Relaxed point defects in LaCuSi (P63/mmc)

Each is one defect in a periodic cell, named by the atoms that it adds and removes. Nearby atoms may have rearranged, and its site needn't be the most stable one. Unless it was free, the lattice is the bulk crystal's, which may come from another functional.

One La vacancy (Cu16La15Si16), relaxed in r2SCAN:
47
Lattice="-6.3222 -3.6501 -8.3908 2.1074 10.9504 0 4.2148 21.9008 -16.7816" pbc="T T T"
Cu -0.001 24.33 -23.084
Si 0.002 26.754 -22.97
La -0.014 21.925 -20.977
Si 2.096 20.677 -18.991
Cu -0.007 19.464 -18.897
Cu 2.134 23.103 -18.886
Si -2.116 13.386 -18.833
Cu -2.107 15.813 -18.847
Si 0.009 17.029 -18.84
La 0.083 21.899 -16.788
La 2.14 25.495 -16.782
La 4.254 29.274 -16.788
Cu -2.112 13.385 -14.693
Si -2.108 15.807 -14.724
Cu 0.004 17.032 -14.716
Si 0.001 19.468 -14.72
Cu 2.137 20.701 -14.678
Cu 4.214 24.304 -14.677
Si 4.217 26.776 -14.73
Si 2.096 23.126 -14.579
La -4.213 7.301 -12.556
La -2.1 10.937 -12.586
La 0 14.601 -12.586
La 2.1 18.264 -12.586
La 4.213 21.9 -12.617
Si -2.096 6.075 -10.593
Cu -4.214 4.897 -10.496
Cu -2.137 8.5 -10.494
Si -0.001 9.733 -10.452
Cu -0.004 12.169 -10.456
Cu 2.112 15.816 -10.479
Si -4.217 2.425 -10.442
Si 2.108 13.394 -10.449
La -4.254 -0.073 -8.385
La -2.14 3.706 -8.391
La -0.083 7.302 -8.385
La 2.107 10.95 -8.391
Cu -2.134 6.098 -6.286
Cu 0.007 9.738 -6.276
Si -0.009 12.172 -6.333
Cu 2.107 13.388 -6.326
Si 2.116 15.815 -6.339
Si -2.096 8.524 -6.181
La -2.107 3.65 -4.195
La 0.014 7.277 -4.195
Si -0.002 2.447 -2.202
Cu 0.001 4.871 -2.089

One Cu vacancy (Cu15La16Si16), relaxed in r2SCAN:
47
Lattice="-6.3222 -3.6501 -8.3908 2.1074 10.9504 0 4.2148 21.9008 -16.7816" pbc="T T T"
Cu 0.021 24.362 -23.075
Si 0.004 26.782 -23.075
La -0.031 21.883 -21.034
La 2.103 25.553 -20.965
Si -2.095 13.382 -18.885
Cu -2.1 15.822 -18.879
Si -0.005 17.031 -18.879
Cu -0.003 19.466 -18.906
Si 2.112 20.696 -18.885
Cu 2.103 23.115 -18.874
La 2.106 18.275 -16.799
La -0.014 21.893 -16.808
La 4.217 21.95 -16.728
La 2.151 25.528 -16.728
Cu -2.134 13.382 -14.684
Si -2.093 15.813 -14.684
Cu -0.005 17.05 -14.684
Si -0.018 19.467 -14.684
Cu 2.093 20.662 -14.684
Si 1.995 23.052 -14.684
Si 4.221 26.894 -14.684
La -2.122 10.942 -12.56
La 0.044 14.578 -12.64
La 2.106 18.275 -12.569
La 4.217 21.95 -12.64
Si -4.202 2.432 -10.483
Cu -4.207 4.871 -10.488
Si -2.113 6.08 -10.488
Cu -2.11 8.516 -10.462
Si 0.005 9.745 -10.483
Cu -0.005 12.164 -10.494
Si 2.106 13.383 -10.527
Cu 2.105 15.815 -10.515
La -0.004 14.602 -8.402
La 2.128 18.238 -8.408
La 4.214 21.896 -8.402
La -4.246 -0.018 -8.334
Cu -2.096 6.072 -6.293
Si -1.995 8.459 -6.293
Cu 0.035 9.738 -6.293
Si 0.009 12.172 -6.293
Cu 2.11 13.385 -6.293
Si 2.098 15.802 -6.293
La 0.02 7.287 -4.178
La 2.107 10.946 -4.184
Si -0.002 2.433 -2.059
Cu -0.003 4.865 -2.071

One Si vacancy (Cu16La16Si15), relaxed in r2SCAN:
47
Lattice="-6.3222 -3.6501 -8.3908 2.1074 10.9504 0 4.2148 21.9008 -16.7816" pbc="T T T"
Cu 0 24.332 -23.071
Si 0.006 26.771 -23.075
La 0.019 21.912 -20.969
Si -2.081 13.38 -18.879
Cu -2.114 15.8 -18.879
Si -0.017 16.997 -18.879
Cu 0.149 19.371 -18.879
Si 2.117 20.709 -18.879
Cu 2.115 23.122 -18.879
La 0.019 21.912 -16.789
La 4.208 21.908 -16.767
La 2.111 25.542 -16.767
La 4.225 29.192 -16.751
Cu -2.107 13.381 -14.687
Si -2.101 15.821 -14.684
Cu -0.001 17.034 -14.684
Si -0.014 19.47 -14.732
Cu 2.105 20.686 -14.687
Si 2.104 23.116 -14.657
Cu 4.209 24.331 -14.626
Si 4.21 26.754 -14.635
La -2.132 10.936 -12.612
La -0.02 14.608 -12.578
La 2.105 18.264 -12.617
La 4.211 21.88 -12.578
Si -4.236 2.457 -10.488
Cu -4.233 4.87 -10.488
Si -2.148 6.088 -10.488
Cu -2.111 8.518 -10.488
Si 0.01 9.704 -10.488
Cu -0.163 12.073 -10.488
Cu 2.099 15.995 -10.488
La -4.24 -0.014 -8.365
La -2.128 3.657 -8.399
La -0.002 7.314 -8.36
La 4.211 21.88 -8.399
Cu 2.102 13.381 -6.351
Cu -2.108 6.083 -6.293
Cu -0.002 9.735 -6.29
Si -0.003 12.165 -6.32
Si 2.103 15.804 -6.342
Si -2.121 8.52 -6.245
La -2.104 3.641 -4.21
La 0.011 7.291 -4.226
La 2.101 10.958 -4.21
Si -0.001 2.433 -2.098
Cu -0.001 4.863 -2.098
